Relaxed structures: Pnma SnS(100) on R-3m RbLuS2(10-14)

6 cells of SnS(100) on 3 of RbLuS2(10-14), with [012] along [3-2-1-1]; the film is strained by +0.1% and −0.3% in the plane and +0.3% along its normal. The learned potential PET-MAD placed the film on the substrate, for up to three pairs of terminations. DFT then relaxed up to 6 Å on each side of the interface, with the rest of the substrate held and the rest of the film rigid, and the same atoms of each slab alone.

The interface (21 Lu, 21 Rb, 90 S and 48 Sn atoms), relaxed in r2SCAN+rVV10:
180
Lattice="3.9486 8.863 0 -11.8458 0 0 0 0 56" pbc="T T F"
Rb -7.89 7.064 7.593
Rb -3.941 7.064 7.593
Rb 0.007 7.064 7.593
S -9.869 0.896 7.651
S -5.921 0.896 7.651
S -1.972 0.896 7.651
Lu -7.896 2.577 8.121
Lu -3.948 2.577 8.121
Lu 0.001 2.577 8.121
S -5.92 4.453 8.098
S -1.972 4.453 8.098
S 1.977 4.453 8.098
S -7.896 2.658 10.692
S -3.947 2.658 10.692
S 0.001 2.658 10.692
Rb -9.868 0.02 10.782
Rb -5.92 0.02 10.782
Rb -1.971 0.02 10.782
Lu -5.923 4.531 10.796
Lu -1.974 4.531 10.796
Lu 1.975 4.531 10.796
S -7.897 6.333 11.012
S -3.948 6.333 11.012
S 0 6.333 11.012
S -5.923 4.435 13.51
S -1.974 4.435 13.51
S 1.974 4.435 13.51
Rb -7.897 1.827 13.745
Rb -3.949 1.827 13.745
Rb 0 1.827 13.745
Lu -7.897 6.258 13.745
Lu -3.949 6.258 13.745
Lu 0 6.258 13.745
S -5.923 8.081 13.981
S -1.974 8.081 13.981
S 1.974 8.081 13.981
S -7.897 6.194 16.442
S -3.949 6.194 16.442
S 0 6.194 16.442
Rb -9.871 3.586 16.678
Rb -5.923 3.586 16.678
Rb -1.974 3.586 16.678
Lu -5.923 8.017 16.678
Lu -1.974 8.017 16.678
Lu 1.974 8.017 16.678
S -7.897 0.977 16.913
S -3.949 0.977 16.913
S 0 0.977 16.913
S -5.923 7.953 19.374
S -1.974 7.953 19.374
S 1.974 7.953 19.374
Lu -7.897 0.913 19.61
Lu -3.949 0.913 19.61
Lu 0 0.913 19.61
Rb -7.897 5.345 19.61
Rb -3.949 5.345 19.61
Rb 0 5.345 19.61
S -9.871 2.736 19.846
S -5.923 2.736 19.846
S -1.974 2.736 19.846
S -0.004 0.844 22.327
S -7.896 0.851 22.341
S -3.95 0.855 22.328
Lu -9.879 2.638 22.546
Lu -5.929 2.644 22.528
Lu -1.964 2.649 22.543
Rb 1.964 7.133 22.535
Rb -5.912 7.146 22.558
Rb -1.977 7.143 22.592
S -7.904 4.497 22.678
S -3.946 4.497 22.686
S -0.002 4.499 22.719
S -9.876 2.677 25.246
S -5.934 2.706 25.237
S -1.968 2.683 25.244
Lu -7.921 4.53 25.245
Lu -3.954 4.508 25.256
Lu 0.016 4.5 25.315
Rb -3.972 0.155 25.6
Rb 3.94 8.855 25.634
S -5.918 6.216 25.682
S -1.968 6.207 25.744
S 1.953 6.247 25.666
Rb -7.878 0.133 25.841
Sn -2.708 4.81 28.416
Sn -8.574 4.683 28.608
Sn -0.093 1.75 28.678
Sn -5.99 1.77 28.707
Sn 0.546 7.5 28.715
S -0.103 4.393 28.762
Sn -5.495 7.481 28.79
S -9.348 1.377 28.983
S -3.403 1.366 28.952
S -2.807 7.338 29.015
S 3.178 7.279 29.022
S -5.98 4.39 29.078
S -9.027 4.356 31.144
S -3.024 4.373 31.137
S -0.444 1.415 31.219
S -6.37 1.389 31.261
S 0.189 7.261 31.271
S -5.728 7.289 31.38
Sn -8.979 1.726 31.534
Sn -3.05 1.778 31.517
Sn 0.204 4.647 31.476
Sn -5.601 4.658 31.642
Sn -8.338 7.625 31.608
Sn -2.43 7.61 31.582
Sn -5.194 2.458 34.232
Sn 0.729 2.458 34.232
Sn -7.826 5.412 34.232
Sn -1.903 5.412 34.232
Sn -4.536 8.367 34.232
Sn 1.387 8.367 34.232
S -7.796 2.781 34.582
S -1.873 2.781 34.582
S -4.505 5.735 34.582
S 1.418 5.735 34.582
S -7.138 8.69 34.582
S -1.215 8.69 34.582
S -4.831 2.779 36.824
S 1.092 2.779 36.824
S -7.463 5.734 36.824
S -1.54 5.734 36.824
S -4.173 8.688 36.824
S 1.75 8.688 36.824
Sn -8.153 2.456 37.175
Sn -2.23 2.456 37.175
Sn -4.862 5.411 37.175
Sn 1.06 5.411 37.175
Sn -7.495 8.365 37.175
Sn -1.572 8.365 37.175
Sn -6.021 1.722 39.831
Sn -0.098 1.722 39.831
Sn -8.653 4.676 39.831
Sn -2.731 4.676 39.831
Sn -5.363 7.631 39.831
Sn 0.56 7.631 39.831
S -9.344 1.401 40.177
S -3.421 1.401 40.177
S -6.053 4.355 40.177
S -0.13 4.355 40.177
S -2.762 7.31 40.177
S 3.16 7.31 40.177
S -6.382 1.397 42.422
S -0.459 1.397 42.422
S -9.014 4.351 42.422
S -3.091 4.351 42.422
S -5.724 7.305 42.422
S 0.199 7.305 42.422
Sn -8.983 1.719 42.77
Sn -3.06 1.719 42.77
Sn -5.693 4.674 42.77
Sn 0.23 4.674 42.77
Sn -8.325 7.628 42.77
Sn -2.402 7.628 42.77
Sn -5.142 2.523 45.466
Sn 0.781 2.523 45.466
Sn -7.775 5.477 45.466
Sn -1.852 5.477 45.466
Sn -4.484 8.432 45.466
Sn 1.439 8.432 45.466
S -7.75 2.845 45.816
S -1.828 2.845 45.816
S -4.46 5.799 45.816
S 1.463 5.799 45.816
S -7.092 8.754 45.816
S -1.17 8.754 45.816
S -4.781 2.856 48.016
S 1.142 2.856 48.016
S -7.413 5.811 48.016
S -1.49 5.811 48.016
S -4.123 8.765 48.016
S 1.8 8.765 48.016
Sn -8.09 2.533 48.383
Sn -2.167 2.533 48.383
Sn -4.8 5.488 48.383
Sn 1.123 5.488 48.383
Sn -7.432 8.442 48.383
Sn -1.509 8.442 48.383

The strained slab of Pnma SnS(100) alone (48 S and 48 Sn atoms), relaxed in r2SCAN+rVV10:
96
Lattice="3.9486 8.863 0 -11.8458 0 0 0 0 33.6" pbc="T T F"
Sn -6.028 1.713 6.935
Sn -0.105 1.713 6.935
Sn -8.66 4.668 6.935
Sn -2.738 4.668 6.935
Sn -5.37 7.622 6.935
Sn 0.553 7.622 6.935
S -9.342 1.388 7.294
S -3.419 1.388 7.294
S -6.051 4.342 7.294
S -0.128 4.342 7.294
S -2.761 7.296 7.294
S 3.162 7.296 7.294
S -6.373 1.395 9.49
S -0.45 1.395 9.49
S -9.005 4.349 9.49
S -3.083 4.349 9.49
S -5.715 7.304 9.49
S 0.208 7.304 9.49
Sn -8.978 1.723 9.854
Sn -3.055 1.723 9.854
Sn -5.687 4.678 9.854
Sn 0.236 4.678 9.854
Sn -8.32 7.632 9.854
Sn -2.397 7.632 9.854
Sn -5.155 2.507 12.528
Sn 0.768 2.507 12.528
Sn -7.787 5.462 12.528
Sn -1.864 5.462 12.528
Sn -4.496 8.416 12.528
Sn 1.426 8.416 12.528
S -7.756 2.83 12.878
S -1.834 2.83 12.878
S -4.466 5.785 12.878
S 1.457 5.785 12.878
S -7.098 8.739 12.878
S -1.175 8.739 12.878
S -4.792 2.829 15.12
S 1.131 2.829 15.12
S -7.424 5.783 15.12
S -1.501 5.783 15.12
S -4.133 8.738 15.12
S 1.789 8.738 15.12
Sn -8.114 2.506 15.471
Sn -2.191 2.506 15.471
Sn -4.823 5.46 15.471
Sn 1.1 5.46 15.471
Sn -7.456 8.415 15.471
Sn -1.533 8.415 15.471
Sn -5.982 1.771 18.127
Sn -0.059 1.771 18.127
Sn -8.614 4.726 18.127
Sn -2.691 4.726 18.127
Sn -5.324 7.68 18.127
Sn 0.599 7.68 18.127
S -9.304 1.45 18.473
S -3.381 1.45 18.473
S -6.014 4.405 18.473
S -0.091 4.405 18.473
S -2.723 7.359 18.473
S 3.2 7.359 18.473
S -6.343 1.446 20.718
S -0.42 1.446 20.718
S -8.975 4.4 20.718
S -3.052 4.4 20.718
S -5.684 7.355 20.718
S 0.238 7.355 20.718
Sn -8.944 1.768 21.065
Sn -3.021 1.768 21.065
Sn -5.653 4.723 21.065
Sn 0.27 4.723 21.065
Sn -8.286 7.677 21.065
Sn -2.363 7.677 21.065
Sn -5.103 2.572 23.762
Sn 0.82 2.572 23.762
Sn -7.735 5.527 23.762
Sn -1.813 5.527 23.762
Sn -4.445 8.481 23.762
Sn 1.478 8.481 23.762
S -7.711 2.894 24.111
S -1.788 2.894 24.111
S -4.421 5.849 24.111
S 1.502 5.849 24.111
S -7.053 8.803 24.111
S -1.13 8.803 24.111
S -4.742 2.905 26.312
S 1.181 2.905 26.312
S -7.374 5.86 26.312
S -1.451 5.86 26.312
S -4.084 8.814 26.312
S 1.839 8.814 26.312
Sn -8.051 2.583 26.678
Sn -2.128 2.583 26.678
Sn -4.761 5.537 26.678
Sn 1.162 5.537 26.678
Sn -7.393 8.491 26.678
Sn -1.47 8.491 26.678
